Relaxed surfaces of Co2ZnGe (Fm-3m)

Miller indices refer to the conventional cell with roughly a = 5.7 Å. A slab's termination, or an adsorbate's site, needn't be the most stable one. Unless it was free, the lattice is the bulk crystal's, which may come from another functional.

A (110) slab (12 Co, 6 Ge and 6 Zn atoms), relaxed in RPBE:
24
Lattice="4.1245 0 0 0 5.7299 0 0 0 24.3312" pbc="T T F"
Zn 2.062 0 6.686
Ge 2.062 2.866 6.963
Co 0 1.467 7.128
Co 0 4.263 7.129
Ge 0 0 9.041
Co 2.062 1.422 9.11
Zn 0 2.865 9.119
Co 2.062 4.308 9.11
Zn 2.062 0 11.141
Ge 2.062 2.865 11.122
Co 0 1.42 11.151
Co 0 4.31 11.152
Ge 0 0 13.21
Co 2.062 1.445 13.18
Zn 0 2.865 13.19
Co 2.062 4.285 13.18
Zn 2.062 0 15.212
Co 0 1.443 15.221
Co 0 4.287 15.221
Ge 2.062 2.865 15.291
Co 2.062 1.398 17.203
Co 2.062 4.332 17.203
Ge 0 5.729 17.368
Zn 0 2.865 17.646

A (110) slab with H added as an adsorbate (24 Co, 12 Ge, 1 H and 12 Zn atoms), relaxed in RPBE with the first 24 atoms held:
49
Lattice="4.1245 5.7299 0 -4.1245 5.7299 0 0 0 24.3312" pbc="T T F"
Zn -2.062 5.73 5.436
Zn 2.062 5.73 5.436
Ge -2.062 2.866 5.713
Ge 2.062 2.866 5.713
Co 0 1.467 5.878
Co 0 4.263 5.879
Co 0 7.197 5.878
Co 0 9.993 5.879
Ge 0 0 7.791
Ge 0 5.73 7.791
Zn 0 2.865 7.869
Co -2.062 4.308 7.86
Co 2.062 4.308 7.86
Co -2.062 7.152 7.86
Co 2.062 7.152 7.86
Zn 0 8.595 7.869
Co 0 1.42 9.901
Ge -2.062 2.865 9.872
Ge 2.062 2.865 9.872
Co 0 4.31 9.902
Zn -2.062 5.73 9.891
Zn 2.062 5.73 9.891
Co 0 7.15 9.901
Co 0 10.04 9.902
Zn 0.003 2.864 11.938
Co -2.062 4.283 11.922
Co 2.062 4.288 11.936
Co -2.062 7.169 11.936
Co 2.062 7.175 11.922
Zn -0.003 8.594 11.938
Ge 0 -0.001 11.962
Ge 0 5.729 11.962
Co 0.012 1.448 13.975
Co 0.012 4.279 13.975
Zn -2.062 5.701 13.966
Zn 2.062 5.756 13.966
Co -0.012 7.178 13.975
Ge -2.062 8.593 14.045
Ge 2.062 8.593 13.998
Co -0.012 10.008 13.975
Co 2.062 4.382 15.946
Co -2.062 7.074 15.946
Co -2.062 4.261 15.968
Co 2.062 7.195 15.968
Ge 0 5.728 16.124
Ge 0 11.458 16.124
Zn 0.074 2.863 16.361
Zn -0.074 8.593 16.361
H 2.062 8.593 16.941

A (110) slab with S added as an adsorbate (24 Co, 12 Ge, 1 S and 12 Zn atoms, net moment 2.1 μB), relaxed in RPBE with the first 24 atoms held:
49
Lattice="4.1245 5.7299 0 -4.1245 5.7299 0 0 0 24.3312" pbc="T T F"
Zn -2.062 5.73 5.436
Zn 2.062 5.73 5.436
Ge -2.062 2.866 5.713
Ge 2.062 2.866 5.713
Co 0 1.467 5.878
Co 0 4.263 5.879
Co 0 7.197 5.878
Co 0 9.993 5.879
Ge 0 0 7.791
Ge 0 5.73 7.791
Zn 0 2.865 7.869
Co -2.062 4.308 7.86
Co 2.062 4.308 7.86
Co -2.062 7.152 7.86
Co 2.062 7.152 7.86
Zn 0 8.595 7.869
Co 0 1.42 9.901
Ge -2.062 2.865 9.872
Ge 2.062 2.865 9.872
Co 0 4.31 9.902
Zn -2.062 5.73 9.891
Zn 2.062 5.73 9.891
Co 0 7.15 9.901
Co 0 10.04 9.902
Zn -0.004 2.864 11.939
Co -2.062 4.289 11.932
Co 2.062 4.28 11.92
Co -2.062 7.179 11.924
Co 2.062 7.172 11.933
Zn 0.004 8.594 11.939
Ge 0 0 11.965
Ge 0 5.73 11.965
Zn 2.062 5.704 13.946
Zn -2.062 5.754 13.949
Co 0.007 1.455 13.985
Ge -2.062 2.864 14.033
Ge 2.062 2.865 14.023
Co 0.005 4.274 13.982
Co -0.007 7.185 13.985
Co -0.005 10.004 13.982
Co -2.062 4.377 15.903
Co 2.062 7.076 15.905
Co 2.062 4.294 16.012
Co -2.062 7.165 16.021
Ge 0.001 5.723 16.085
Ge -0.001 11.453 16.085
Zn -0.155 2.862 16.487
Zn 0.155 8.592 16.487
S 2.062 2.867 17.702
